Relaxed structures from a DFT study of the etch step *Ga + *OH + HF(g) + H2O(g) → *Ga-F + H2O(g) + H2O(g) (HF turning OH into H2O, with H2O as the proton's relay) on GaN(10-10), with one OH on each top Ga and one H on each top N

They can include metastable forms, forms that only their symmetry keeps from distorting, and reference structures, such as a clean host or a free molecule. Many lattices were held, and may come from another functional. Learned potentials proposed many of the starting structures, and made any amorphous part.

A slab (1 F, 48 Ga, 27 H, 48 N and 13 O atoms), relaxed in r2SCAN+rVV10 with the first 66 atoms held:
137
Lattice="10.8451 0 0 -4.9375 9.0948 0 0 0 30" pbc="T T F"
H 3.904 1.335 6
H 6.695 2.85 6.001
H -1.358 4.366 6.001
H 1.434 5.881 6
H 4.227 7.397 6
H -3.826 8.913 6
O 1.875 0.175 6.474
O 4.667 1.692 6.474
O 7.458 3.207 6.474
O -0.595 4.723 6.474
O 2.197 6.238 6.474
O 4.99 7.754 6.474
H 8.355 1.286 7.27
H 0.302 2.801 7.27
H 3.094 4.317 7.27
H 5.886 5.833 7.27
H -2.167 7.349 7.27
H 0.626 8.865 7.27
Ga 1.416 0.73 8.147
Ga 4.208 2.245 8.147
Ga 7 3.761 8.147
Ga -1.053 5.277 8.147
Ga 1.739 6.793 8.147
Ga 4.531 8.308 8.147
N 8.535 0.926 8.213
N 0.482 2.442 8.213
N 3.275 3.957 8.213
N 6.067 5.473 8.213
N -1.986 6.989 8.213
N 0.806 8.505 8.213
Ga 6.812 0.773 9.089
N 3.098 0.956 9.089
Ga -1.241 2.288 9.089
N 5.89 2.471 9.089
Ga 1.551 3.804 9.089
N -2.163 3.987 9.089
Ga 4.343 5.32 9.089
N 0.629 5.503 9.089
Ga -3.71 6.836 9.089
N 3.421 7.019 9.089
Ga -0.918 8.352 9.089
N -4.632 8.535 9.089
Ga 0.002 0.001 10.917
N 7.124 0.199 10.915
Ga 2.794 1.516 10.917
N -0.929 1.715 10.915
Ga 5.586 3.032 10.918
N 1.863 3.231 10.915
Ga -2.467 4.548 10.918
N 4.656 4.747 10.915
Ga 0.325 6.064 10.917
N -3.397 6.262 10.915
Ga 3.117 7.58 10.917
N -0.605 7.778 10.915
Ga 5.424 0.001 11.837
N 1.702 0.199 11.839
Ga 8.216 1.518 11.838
N 4.494 1.715 11.839
Ga 0.163 3.033 11.837
N 7.285 3.231 11.841
Ga 2.955 4.549 11.837
N -0.767 4.746 11.839
Ga 5.747 6.064 11.838
N 2.025 6.262 11.839
Ga -2.306 7.58 11.837
N 4.817 7.778 11.839
Ga 1.401 0.757 13.678
N 8.523 0.956 13.665
Ga 4.187 2.273 13.677
N 0.472 2.473 13.673
Ga 6.98 3.79 13.675
N 3.255 3.985 13.673
Ga -1.069 5.305 13.676
N 6.053 5.503 13.665
Ga 1.719 6.82 13.675
N -1.995 7.022 13.676
Ga 4.515 8.337 13.673
N 0.787 8.533 13.675
Ga 6.822 0.762 14.582
N 3.1 0.954 14.611
Ga -1.231 2.274 14.589
N 5.888 2.471 14.6
Ga 1.561 3.784 14.611
N -2.163 3.985 14.595
Ga 4.353 5.305 14.587
N 0.63 5.503 14.608
Ga -3.702 6.822 14.589
N 3.422 7.018 14.593
Ga -0.907 8.334 14.613
N -4.633 8.535 14.6
Ga -0.006 0.016 16.431
N 7.135 0.204 16.406
Ga 2.786 1.521 16.445
N -0.926 1.716 16.414
Ga 5.576 3.05 16.429
Ga -2.474 4.563 16.421
N 4.66 4.747 16.408
Ga 0.318 6.073 16.437
N -3.396 6.259 16.408
Ga 3.113 7.594 16.417
N 1.866 3.225 16.452
N -0.598 7.78 16.47
N 1.712 0.16 17.306
Ga 8.238 1.496 17.349
N 4.512 1.689 17.32
N 7.304 3.202 17.302
N -0.754 4.716 17.305
N 2.046 6.236 17.299
N 4.833 7.745 17.301
Ga 0.172 3 17.384
Ga 2.986 4.522 17.375
Ga 5.765 6.031 17.359
Ga -2.312 7.542 17.382
Ga 0.523 9.09 17.357
H 7.099 3.555 18.245
H -0.97 5.058 18.249
H 4.633 8.087 18.248
H 1.562 0.488 18.268
H 4.29 2.023 18.268
H 1.874 6.573 18.252
O 8.432 0.797 19.035
O 5.998 5.344 19.035
O -2.212 6.724 19.017
O 0.212 2.296 19.064
O 3.286 3.937 19.066
O 1.033 8.553 19.062
H 1.873 9.001 19.299
H 4.068 4.37 19.441
H 6.781 5.765 19.427
H 9.177 1.222 19.488
H 1.018 2.484 19.564
H -1.795 7.221 19.738
F 2.747 1.028 19.876
H 0.059 8.464 20.211
H 3.305 0.383 20.366
O -0.745 8.405 20.845
H -0.425 8.466 21.749

A slab (1 F, 48 Ga, 27 H, 48 N and 13 O atoms), relaxed in r2SCAN+rVV10 with the first 66 atoms held:
137
Lattice="10.8451 0 0 -4.9375 9.0948 0 0 0 30" pbc="T T F"
H 3.904 1.335 6
H 6.695 2.85 6.001
H -1.358 4.366 6.001
H 1.434 5.881 6
H 4.227 7.397 6
H -3.826 8.913 6
O 1.875 0.175 6.474
O 4.667 1.692 6.474
O 7.458 3.207 6.474
O -0.595 4.723 6.474
O 2.197 6.238 6.474
O 4.99 7.754 6.474
H 8.355 1.286 7.27
H 0.302 2.801 7.27
H 3.094 4.317 7.27
H 5.886 5.833 7.27
H -2.167 7.349 7.27
H 0.626 8.865 7.27
Ga 1.416 0.73 8.147
Ga 4.208 2.245 8.147
Ga 7 3.761 8.147
Ga -1.053 5.277 8.147
Ga 1.739 6.793 8.147
Ga 4.531 8.308 8.147
N 8.535 0.926 8.213
N 0.482 2.442 8.213
N 3.275 3.957 8.213
N 6.067 5.473 8.213
N -1.986 6.989 8.213
N 0.806 8.505 8.213
Ga 6.812 0.773 9.089
N 3.098 0.956 9.089
Ga -1.241 2.288 9.089
N 5.89 2.471 9.089
Ga 1.551 3.804 9.089
N -2.163 3.987 9.089
Ga 4.343 5.32 9.089
N 0.629 5.503 9.089
Ga -3.71 6.836 9.089
N 3.421 7.019 9.089
Ga -0.918 8.352 9.089
N -4.632 8.535 9.089
Ga 0.002 0.001 10.917
N 7.124 0.199 10.915
Ga 2.794 1.516 10.917
N -0.929 1.715 10.915
Ga 5.586 3.032 10.918
N 1.863 3.231 10.915
Ga -2.467 4.548 10.918
N 4.656 4.747 10.915
Ga 0.325 6.064 10.917
N -3.397 6.262 10.915
Ga 3.117 7.58 10.917
N -0.605 7.778 10.915
Ga 5.424 0.001 11.837
N 1.702 0.199 11.839
Ga 8.216 1.518 11.838
N 4.494 1.715 11.839
Ga 0.163 3.033 11.837
N 7.285 3.231 11.841
Ga 2.955 4.549 11.837
N -0.767 4.746 11.839
Ga 5.747 6.064 11.838
N 2.025 6.262 11.839
Ga -2.306 7.58 11.837
N 4.817 7.778 11.839
Ga 1.403 0.754 13.675
N 8.509 0.955 13.677
Ga 4.19 2.271 13.675
N 0.474 2.47 13.667
Ga 6.981 3.793 13.671
N 3.259 3.986 13.67
Ga -1.068 5.31 13.674
N 6.052 5.507 13.668
Ga 1.716 6.822 13.674
N -1.994 7.024 13.677
Ga 4.507 8.34 13.671
N 0.784 8.531 13.678
Ga 6.808 0.746 14.614
N 3.103 0.948 14.607
Ga -1.232 2.28 14.574
N 5.895 2.47 14.589
Ga 1.564 3.783 14.599
N -2.162 3.992 14.592
Ga 4.348 5.315 14.583
N 0.633 5.499 14.606
Ga -3.698 6.825 14.598
N 3.412 7.027 14.602
Ga -0.903 8.326 14.628
N 6.209 8.534 14.586
Ga 10.84 0.005 16.409
Ga 2.792 1.513 16.436
N -0.92 1.712 16.397
Ga 5.586 3.066 16.402
N 1.866 3.217 16.434
Ga -2.474 4.594 16.414
N 4.653 4.753 16.401
Ga 0.322 6.069 16.434
N -3.393 6.284 16.421
Ga 3.092 7.601 16.429
N 7.081 0.196 16.467
N -0.591 7.763 16.477
N 1.696 0.163 17.303
Ga 8.235 1.514 17.295
N 4.523 1.739 17.299
N 7.31 3.219 17.284
N -0.747 4.707 17.301
N 2.049 6.218 17.314
N 4.825 7.749 17.294
Ga 0.172 2.997 17.354
Ga 2.986 4.503 17.36
Ga 5.765 6.033 17.351
Ga -2.276 7.564 17.479
Ga 0.42 9.09 17.499
H 1.505 0.536 18.24
H 4.276 2.111 18.225
H 7.102 3.555 18.231
H -0.987 5.042 18.241
H 4.656 8.089 18.245
H 1.9 6.527 18.277
F -1.038 8.79 18.916
O 8.572 0.908 19.013
O 0.333 2.303 19.05
O 5.886 5.317 19.032
O -2.378 6.511 19.009
O 3.239 3.866 19.059
O 1.493 8.684 19.152
H 7.318 0.074 19.259
H 9.343 1.328 19.427
H 4.011 4.313 19.444
H 6.699 5.682 19.423
H 1.034 2.746 19.547
H -1.934 6.977 19.725
H 0.984 8.82 20
H 4.203 0.072 20.536
O 4.864 0.035 21.26
H 4.88 0.911 21.656

A slab (1 F, 48 Ga, 27 H, 48 N and 13 O atoms), relaxed in r2SCAN+rVV10 with the first 66 atoms held:
137
Lattice="10.8451 0 0 -4.9375 9.0948 0 0 0 30" pbc="T T F"
H 3.904 1.335 6
H 6.695 2.85 6.001
H -1.358 4.366 6.001
H 1.434 5.881 6
H 4.227 7.397 6
H -3.826 8.913 6
O 1.875 0.175 6.474
O 4.667 1.692 6.474
O 7.458 3.207 6.474
O -0.595 4.723 6.474
O 2.197 6.238 6.474
O 4.99 7.754 6.474
H 8.355 1.286 7.27
H 0.302 2.801 7.27
H 3.094 4.317 7.27
H 5.886 5.833 7.27
H -2.167 7.349 7.27
H 0.626 8.865 7.27
Ga 1.416 0.73 8.147
Ga 4.208 2.245 8.147
Ga 7 3.761 8.147
Ga -1.053 5.277 8.147
Ga 1.739 6.793 8.147
Ga 4.531 8.308 8.147
N 8.535 0.926 8.213
N 0.482 2.442 8.213
N 3.275 3.957 8.213
N 6.067 5.473 8.213
N -1.986 6.989 8.213
N 0.806 8.505 8.213
Ga 6.812 0.773 9.089
N 3.098 0.956 9.089
Ga -1.241 2.288 9.089
N 5.89 2.471 9.089
Ga 1.551 3.804 9.089
N -2.163 3.987 9.089
Ga 4.343 5.32 9.089
N 0.629 5.503 9.089
Ga -3.71 6.836 9.089
N 3.421 7.019 9.089
Ga -0.918 8.352 9.089
N -4.632 8.535 9.089
Ga 0.002 0.001 10.917
N 7.124 0.199 10.915
Ga 2.794 1.516 10.917
N -0.929 1.715 10.915
Ga 5.586 3.032 10.918
N 1.863 3.231 10.915
Ga -2.467 4.548 10.918
N 4.656 4.747 10.915
Ga 0.325 6.064 10.917
N -3.397 6.262 10.915
Ga 3.117 7.58 10.917
N -0.605 7.778 10.915
Ga 5.424 0.001 11.837
N 1.702 0.199 11.839
Ga 8.216 1.518 11.838
N 4.494 1.715 11.839
Ga 0.163 3.033 11.837
N 7.285 3.231 11.841
Ga 2.955 4.549 11.837
N -0.767 4.746 11.839
Ga 5.747 6.064 11.838
N 2.025 6.262 11.839
Ga -2.306 7.58 11.837
N 4.817 7.778 11.839
Ga 1.396 0.756 13.674
N 8.522 0.954 13.667
Ga 4.186 2.272 13.674
N 0.472 2.475 13.674
Ga 6.986 3.792 13.669
N 3.254 3.985 13.674
Ga -1.066 5.307 13.68
N 6.051 5.503 13.664
Ga 1.718 6.822 13.678
N -1.995 7.022 13.675
Ga 4.513 8.336 13.677
N 0.785 8.533 13.675
Ga 6.824 0.753 14.59
N 3.094 0.951 14.599
Ga -1.232 2.271 14.59
N 5.896 2.469 14.579
Ga 1.559 3.789 14.611
N -2.16 3.985 14.596
Ga 4.35 5.309 14.585
N 0.631 5.507 14.62
Ga -3.702 6.822 14.587
N 3.417 7.019 14.603
Ga -0.906 8.332 14.617
N -4.633 8.535 14.601
Ga -0.002 0.014 16.436
N 7.13 0.19 16.417
Ga 2.769 1.521 16.424
N -0.927 1.713 16.414
Ga 5.586 3.059 16.393
Ga -2.474 4.561 16.424
N 4.658 4.752 16.405
N 7.448 6.254 16.401
Ga 3.117 7.588 16.435
N 1.857 3.23 16.459
Ga 0.321 6.079 16.454
N -0.596 7.782 16.472
N 4.503 1.706 17.242
N 1.718 0.163 17.315
N 7.301 3.195 17.295
N -0.758 4.725 17.32
N 2.053 6.223 17.341
N 4.84 7.744 17.309
Ga 5.447 0.01 17.373
Ga 8.235 1.485 17.359
Ga 0.156 3.004 17.379
Ga 2.997 4.5 17.383
Ga 5.772 6.032 17.355
Ga -2.311 7.538 17.387
H 4.327 2.066 18.182
H 7.087 3.546 18.236
H 1.538 0.462 18.284
H -0.973 5.068 18.265
H 1.881 6.547 18.298
H 4.642 8.092 18.255
O 8.449 0.766 19.026
O 0.209 2.268 19.045
O 5.947 5.302 19.024
O -2.183 6.726 19.016
O 3.421 3.864 19.064
O 0.817 8.858 19.166
H 6.67 0.024 19.381
H 4.178 4.386 19.389
H 9.188 1.192 19.488
H 6.696 5.718 19.478
H 0.828 2.659 19.672
H -2.221 7.393 19.72
H 4.746 0.903 20.046
H 3.887 2.277 20.078
F -2.854 9.091 20.268
H 2.874 0.607 20.413
O 4.024 1.408 20.505

A slab (1 F, 48 Ga, 27 H, 48 N and 13 O atoms), relaxed in r2SCAN+rVV10 with the first 66 atoms held:
137
Lattice="10.8451 0 0 -4.9375 9.0948 0 0 0 30" pbc="T T F"
H 3.904 1.335 6
H 6.695 2.85 6.001
H -1.358 4.366 6.001
H 1.434 5.881 6
H 4.227 7.397 6
H -3.826 8.913 6
O 1.875 0.175 6.474
O 4.667 1.692 6.474
O 7.458 3.207 6.474
O -0.595 4.723 6.474
O 2.197 6.238 6.474
O 4.99 7.754 6.474
H 8.355 1.286 7.27
H 0.302 2.801 7.27
H 3.094 4.317 7.27
H 5.886 5.833 7.27
H -2.167 7.349 7.27
H 0.626 8.865 7.27
Ga 1.416 0.73 8.147
Ga 4.208 2.245 8.147
Ga 7 3.761 8.147
Ga -1.053 5.277 8.147
Ga 1.739 6.793 8.147
Ga 4.531 8.308 8.147
N 8.535 0.926 8.213
N 0.482 2.442 8.213
N 3.275 3.957 8.213
N 6.067 5.473 8.213
N -1.986 6.989 8.213
N 0.806 8.505 8.213
Ga 6.812 0.773 9.089
N 3.098 0.956 9.089
Ga -1.241 2.288 9.089
N 5.89 2.471 9.089
Ga 1.551 3.804 9.089
N -2.163 3.987 9.089
Ga 4.343 5.32 9.089
N 0.629 5.503 9.089
Ga -3.71 6.836 9.089
N 3.421 7.019 9.089
Ga -0.918 8.352 9.089
N -4.632 8.535 9.089
Ga 0.002 0.001 10.917
N 7.124 0.199 10.915
Ga 2.794 1.516 10.917
N -0.929 1.715 10.915
Ga 5.586 3.032 10.918
N 1.863 3.231 10.915
Ga -2.467 4.548 10.918
N 4.656 4.747 10.915
Ga 0.325 6.064 10.917
N -3.397 6.262 10.915
Ga 3.117 7.58 10.917
N -0.605 7.778 10.915
Ga 5.424 0.001 11.837
N 1.702 0.199 11.839
Ga 8.216 1.518 11.838
N 4.494 1.715 11.839
Ga 0.163 3.033 11.837
N 7.285 3.231 11.841
Ga 2.955 4.549 11.837
N -0.767 4.746 11.839
Ga 5.747 6.064 11.838
N 2.025 6.262 11.839
Ga -2.306 7.58 11.837
N 4.817 7.778 11.839
Ga 1.395 0.757 13.672
N 8.518 0.955 13.672
Ga 4.189 2.276 13.671
N 0.467 2.473 13.674
Ga 6.986 3.793 13.671
N 3.257 3.988 13.673
Ga -1.068 5.306 13.678
N 6.053 5.506 13.671
Ga 1.719 6.822 13.677
N -2.002 7.017 13.671
Ga 4.512 8.337 13.677
N 0.79 8.534 13.669
Ga 6.82 0.751 14.599
N 3.096 0.955 14.59
Ga -1.236 2.275 14.594
N 5.897 2.47 14.582
Ga 1.56 3.786 14.605
N -2.163 3.992 14.605
Ga 4.349 5.313 14.588
N 0.633 5.502 14.609
Ga -3.701 6.822 14.599
N 3.416 7.025 14.609
Ga -0.909 8.335 14.591
N -4.633 8.533 14.6
Ga -0.004 0.02 16.428
N 7.112 0.189 16.441
Ga 2.772 1.531 16.415
N 9.905 1.712 16.417
Ga 5.583 3.064 16.394
N 1.855 3.233 16.444
Ga -2.471 4.563 16.436
N 4.659 4.759 16.41
Ga 0.322 6.068 16.44
N -3.393 6.262 16.436
Ga 3.111 7.591 16.443
N -0.597 7.768 16.415
N 4.508 1.708 17.242
N 1.72 0.166 17.295
N 7.294 3.202 17.304
N -0.754 4.717 17.325
N 2.049 6.221 17.337
N 4.837 7.756 17.318
Ga 8.227 1.491 17.366
Ga 0.168 2.993 17.395
Ga 2.986 4.496 17.384
Ga 5.758 6.044 17.36
Ga -2.281 7.561 17.369
Ga 0.472 9.086 17.36
H 1.525 0.508 18.247
H 4.323 2.071 18.181
H 7.087 3.552 18.246
H -0.94 5.061 18.274
H 1.877 6.545 18.294
H 4.658 8.126 18.26
O 8.691 0.914 19.037
O 0.562 2.345 19.039
O 3.434 3.847 19.045
O 5.911 5.295 19.031
O -1.786 6.971 19.032
O 0.644 8.713 19.148
H -0.204 1.911 19.443
H 4.222 4.331 19.355
H -0.015 8.03 19.371
H 7.936 0.645 19.574
H 6.422 5.815 19.662
H -2.302 7.446 19.706
H 3.25 2.291 19.941
H 4.195 1.004 20.067
H 2.247 0.461 20.346
O 3.346 1.393 20.339
F -3.362 8.817 20.301

A slab (1 F, 48 Ga, 23 H, 48 N and 11 O atoms), relaxed in r2SCAN+rVV10 with the first 66 atoms held:
131
Lattice="10.8451 0 0 -4.9375 9.0948 0 0 0 30" pbc="T T F"
H 3.904 1.335 6
H 6.695 2.85 6.001
H -1.358 4.366 6.001
H 1.434 5.881 6
H 4.227 7.397 6
H -3.826 8.913 6
O 1.875 0.175 6.474
O 4.667 1.692 6.474
O 7.458 3.207 6.474
O -0.595 4.723 6.474
O 2.197 6.238 6.474
O 4.99 7.754 6.474
H 8.355 1.286 7.27
H 0.302 2.801 7.27
H 3.094 4.317 7.27
H 5.886 5.833 7.27
H -2.167 7.349 7.27
H 0.626 8.865 7.27
Ga 1.416 0.73 8.147
Ga 4.208 2.245 8.147
Ga 7 3.761 8.147
Ga -1.053 5.277 8.147
Ga 1.739 6.793 8.147
Ga 4.531 8.308 8.147
N 8.535 0.926 8.213
N 0.482 2.442 8.213
N 3.275 3.957 8.213
N 6.067 5.473 8.213
N -1.986 6.989 8.213
N 0.806 8.505 8.213
Ga 6.812 0.773 9.089
N 3.098 0.956 9.089
Ga -1.241 2.288 9.089
N 5.89 2.471 9.089
Ga 1.551 3.804 9.089
N -2.163 3.987 9.089
Ga 4.343 5.32 9.089
N 0.629 5.503 9.089
Ga -3.71 6.836 9.089
N 3.421 7.019 9.089
Ga -0.918 8.352 9.089
N -4.632 8.535 9.089
Ga 0.002 0.001 10.917
N 7.124 0.199 10.915
Ga 2.794 1.516 10.917
N -0.929 1.715 10.915
Ga 5.586 3.032 10.918
N 1.863 3.231 10.915
Ga -2.467 4.548 10.918
N 4.656 4.747 10.915
Ga 0.325 6.064 10.917
N -3.397 6.262 10.915
Ga 3.117 7.58 10.917
N -0.605 7.778 10.915
Ga 5.424 0.001 11.837
N 1.702 0.199 11.839
Ga 8.216 1.518 11.838
N 4.494 1.715 11.839
Ga 0.163 3.033 11.837
N 7.285 3.231 11.841
Ga 2.955 4.549 11.837
N -0.767 4.746 11.839
Ga 5.747 6.064 11.838
N 2.025 6.262 11.839
Ga -2.306 7.58 11.837
N 4.817 7.778 11.839
Ga 1.397 0.76 13.673
N 8.518 0.956 13.675
Ga 4.193 2.277 13.675
N 0.469 2.474 13.666
Ga 6.981 3.787 13.679
N 3.263 3.99 13.669
Ga -1.071 5.308 13.675
N 6.05 5.501 13.671
Ga 1.723 6.824 13.675
N -2.004 7.019 13.669
Ga 4.512 8.337 13.676
N 0.797 8.539 13.673
Ga 6.825 0.756 14.616
N 3.098 0.958 14.597
Ga -1.232 2.278 14.589
N 5.891 2.469 14.608
Ga 1.562 3.791 14.588
N -2.163 3.992 14.604
Ga 4.351 5.305 14.6
N 0.63 5.504 14.599
Ga 7.139 6.818 14.589
N 3.421 7.021 14.605
Ga -0.908 8.341 14.58
N -4.63 8.534 14.599
Ga 10.83 0.023 16.423
Ga 2.791 1.539 16.424
N -0.921 1.726 16.408
Ga 5.584 3.041 16.439
N 1.871 3.235 16.413
Ga 8.371 4.553 16.435
N 4.66 4.742 16.427
Ga 0.325 6.081 16.427
N 7.441 6.252 16.427
Ga 3.112 7.596 16.438
N -0.608 7.774 16.403
N 7.126 0.2 16.459
N 1.716 0.174 17.3
N 4.51 1.678 17.316
N 7.306 3.196 17.322
N -0.748 4.723 17.314
N 2.046 6.231 17.31
Ga -2.301 7.569 17.295
N 4.839 7.754 17.312
Ga 8.252 1.486 17.402
Ga 0.188 3.003 17.357
Ga 2.972 4.517 17.371
Ga 5.751 6.038 17.376
Ga 0.498 9.054 17.394
H 1.519 0.518 18.248
H 1.84 6.601 18.248
H 4.629 8.137 18.245
H 4.299 2.038 18.255
H 7.098 3.551 18.263
H -0.921 5.044 18.271
O 8.714 0.843 19.034
O 0.461 2.327 19.032
O 3.167 3.793 19.038
O 5.933 5.298 19.04
F -2.003 7.006 18.99
O 0.793 8.32 19.028
H 9.476 1.329 19.388
H -0.029 8.012 19.431
H 1.197 2.779 19.471
H 3.864 4.243 19.534
H 6.516 5.797 19.623

A slab (1 F, 48 Ga, 23 H, 48 N and 11 O atoms), relaxed in r2SCAN+rVV10 with the first 66 atoms held:
131
Lattice="10.8451 0 0 -4.9375 9.0948 0 0 0 30" pbc="T T F"
H 3.904 1.335 6
H 6.695 2.85 6.001
H -1.358 4.366 6.001
H 1.434 5.881 6
H 4.227 7.397 6
H -3.826 8.913 6
O 1.875 0.175 6.474
O 4.667 1.692 6.474
O 7.458 3.207 6.474
O -0.595 4.723 6.474
O 2.197 6.238 6.474
O 4.99 7.754 6.474
H 8.355 1.286 7.27
H 0.302 2.801 7.27
H 3.094 4.317 7.27
H 5.886 5.833 7.27
H -2.167 7.349 7.27
H 0.626 8.865 7.27
Ga 1.416 0.73 8.147
Ga 4.208 2.245 8.147
Ga 7 3.761 8.147
Ga -1.053 5.277 8.147
Ga 1.739 6.793 8.147
Ga 4.531 8.308 8.147
N 8.535 0.926 8.213
N 0.482 2.442 8.213
N 3.275 3.957 8.213
N 6.067 5.473 8.213
N -1.986 6.989 8.213
N 0.806 8.505 8.213
Ga 6.812 0.773 9.089
N 3.098 0.956 9.089
Ga -1.241 2.288 9.089
N 5.89 2.471 9.089
Ga 1.551 3.804 9.089
N -2.163 3.987 9.089
Ga 4.343 5.32 9.089
N 0.629 5.503 9.089
Ga -3.71 6.836 9.089
N 3.421 7.019 9.089
Ga -0.918 8.352 9.089
N -4.632 8.535 9.089
Ga 0.002 0.001 10.917
N 7.124 0.199 10.915
Ga 2.794 1.516 10.917
N -0.929 1.715 10.915
Ga 5.586 3.032 10.918
N 1.863 3.231 10.915
Ga -2.467 4.548 10.918
N 4.656 4.747 10.915
Ga 0.325 6.064 10.917
N -3.397 6.262 10.915
Ga 3.117 7.58 10.917
N -0.605 7.778 10.915
Ga 5.424 0.001 11.837
N 1.702 0.199 11.839
Ga 8.216 1.518 11.838
N 4.494 1.715 11.839
Ga 0.163 3.033 11.837
N 7.285 3.231 11.841
Ga 2.955 4.549 11.837
N -0.767 4.746 11.839
Ga 5.747 6.064 11.838
N 2.025 6.262 11.839
Ga -2.306 7.58 11.837
N 4.817 7.778 11.839
Ga 1.398 0.761 13.674
N 8.519 0.957 13.672
Ga 4.192 2.276 13.675
N 0.47 2.475 13.667
Ga 6.981 3.787 13.678
N 3.261 3.989 13.669
Ga -1.07 5.308 13.676
N 6.048 5.5 13.668
Ga 1.722 6.824 13.677
N -2.002 7.02 13.67
Ga 4.511 8.338 13.676
N 0.794 8.538 13.675
Ga 6.825 0.757 14.61
N 3.099 0.957 14.601
Ga -1.231 2.277 14.59
N 5.89 2.47 14.606
Ga 1.561 3.793 14.59
N -2.163 3.99 14.602
Ga 4.351 5.306 14.597
N 0.628 5.506 14.604
Ga 7.138 6.819 14.584
N 3.42 7.022 14.606
Ga -0.908 8.338 14.591
N -4.631 8.535 14.597
Ga 10.832 0.022 16.423
N 7.127 0.204 16.447
Ga 2.787 1.537 16.426
N -0.921 1.725 16.41
Ga 5.583 3.045 16.435
N 1.87 3.235 16.417
Ga 8.368 4.556 16.432
N 4.658 4.743 16.424
Ga 0.323 6.082 16.435
N 7.438 6.252 16.412
Ga 3.111 7.598 16.439
N -0.608 7.778 16.424
N 1.717 0.172 17.303
N 4.508 1.685 17.325
N 7.305 3.197 17.317
N -0.753 4.724 17.316
N 2.046 6.231 17.313
Ga -2.308 7.56 17.309
N 4.838 7.754 17.311
Ga 8.249 1.485 17.399
Ga 0.184 3.006 17.358
Ga 2.974 4.519 17.369
Ga 5.755 6.038 17.371
Ga 0.5 9.07 17.392
H 1.515 0.515 18.25
H 4.634 8.128 18.248
H 4.287 2.068 18.253
H 7.097 3.554 18.258
H -0.93 5.046 18.273
H 1.845 6.591 18.256
O 8.703 0.874 19.047
O 0.463 2.332 19.034
O 3.199 3.798 19.036
O 5.946 5.309 19.038
F -2.183 6.918 18.991
O 0.887 8.275 18.978
H 9.478 1.353 19.381
H 1.194 2.789 19.475
H 3.9 4.262 19.517
H 6.604 5.784 19.562
H 0.457 8.608 19.769

A slab (1 F, 48 Ga, 23 H, 48 N and 11 O atoms), relaxed in r2SCAN+rVV10 with the first 66 atoms held:
131
Lattice="10.8451 0 0 -4.9375 9.0948 0 0 0 30" pbc="T T F"
H 3.904 1.335 6
H 6.695 2.85 6.001
H -1.358 4.366 6.001
H 1.434 5.881 6
H 4.227 7.397 6
H -3.826 8.913 6
O 1.875 0.175 6.474
O 4.667 1.692 6.474
O 7.458 3.207 6.474
O -0.595 4.723 6.474
O 2.197 6.238 6.474
O 4.99 7.754 6.474
H 8.355 1.286 7.27
H 0.302 2.801 7.27
H 3.094 4.317 7.27
H 5.886 5.833 7.27
H -2.167 7.349 7.27
H 0.626 8.865 7.27
Ga 1.416 0.73 8.147
Ga 4.208 2.245 8.147
Ga 7 3.761 8.147
Ga -1.053 5.277 8.147
Ga 1.739 6.793 8.147
Ga 4.531 8.308 8.147
N 8.535 0.926 8.213
N 0.482 2.442 8.213
N 3.275 3.957 8.213
N 6.067 5.473 8.213
N -1.986 6.989 8.213
N 0.806 8.505 8.213
Ga 6.812 0.773 9.089
N 3.098 0.956 9.089
Ga -1.241 2.288 9.089
N 5.89 2.471 9.089
Ga 1.551 3.804 9.089
N -2.163 3.987 9.089
Ga 4.343 5.32 9.089
N 0.629 5.503 9.089
Ga -3.71 6.836 9.089
N 3.421 7.019 9.089
Ga -0.918 8.352 9.089
N -4.632 8.535 9.089
Ga 0.002 0.001 10.917
N 7.124 0.199 10.915
Ga 2.794 1.516 10.917
N -0.929 1.715 10.915
Ga 5.586 3.032 10.918
N 1.863 3.231 10.915
Ga -2.467 4.548 10.918
N 4.656 4.747 10.915
Ga 0.325 6.064 10.917
N -3.397 6.262 10.915
Ga 3.117 7.58 10.917
N -0.605 7.778 10.915
Ga 5.424 0.001 11.837
N 1.702 0.199 11.839
Ga 8.216 1.518 11.838
N 4.494 1.715 11.839
Ga 0.163 3.033 11.837
N 7.285 3.231 11.841
Ga 2.955 4.549 11.837
N -0.767 4.746 11.839
Ga 5.747 6.064 11.838
N 2.025 6.262 11.839
Ga -2.306 7.58 11.837
N 4.817 7.778 11.839
Ga 1.401 0.76 13.675
N 8.523 0.958 13.667
Ga 4.189 2.274 13.675
N 0.47 2.473 13.669
Ga 6.982 3.789 13.676
N 3.258 3.987 13.67
Ga -1.07 5.307 13.676
N 6.049 5.501 13.667
Ga 1.721 6.823 13.675
N -1.998 7.022 13.674
Ga 4.512 8.338 13.675
N 0.79 8.535 13.674
Ga 6.824 0.761 14.591
N 3.1 0.954 14.606
Ga -1.231 2.276 14.591
N 5.889 2.473 14.599
Ga 1.56 3.79 14.597
N -2.161 3.989 14.602
Ga 4.35 5.303 14.595
N 0.628 5.506 14.606
Ga 7.139 6.821 14.583
N 3.422 7.018 14.598
Ga -0.904 8.335 14.606
N -4.631 8.537 14.599
Ga -0.009 0.018 16.426
N 7.134 0.205 16.41
Ga 2.79 1.535 16.434
N -0.923 1.72 16.419
Ga 5.578 3.044 16.429
N 1.865 3.231 16.425
Ga -2.475 4.562 16.43
N 4.655 4.742 16.422
Ga 0.326 6.077 16.439
N 7.439 6.256 16.408
Ga 3.109 7.597 16.426
N -0.6 7.777 16.454
N 1.717 0.17 17.312
N 4.514 1.681 17.315
N 7.303 3.202 17.308
N -0.753 4.723 17.32
N 2.05 6.232 17.31
Ga -2.31 7.558 17.326
N 4.836 7.75 17.305
Ga 8.235 1.49 17.363
Ga 0.18 3.004 17.37
Ga 2.973 4.517 17.374
Ga 5.757 6.033 17.366
Ga 0.525 9.07 17.395
H 1.845 6.609 18.247
H 4.627 8.105 18.247
H 1.513 0.516 18.258
H 4.306 2.041 18.255
H 7.094 3.552 18.251
H -0.938 5.05 18.273
O 8.497 0.799 19.035
O 0.394 2.299 19.042
O 3.181 3.798 19.04
O 5.952 5.315 19.035
F -2.202 6.86 18.983
O 0.932 8.398 19.031
H 1.683 8.875 19.417
H 9.218 1.255 19.494
H 1.109 2.744 19.521
H 3.881 4.25 19.532
H 6.634 5.777 19.54
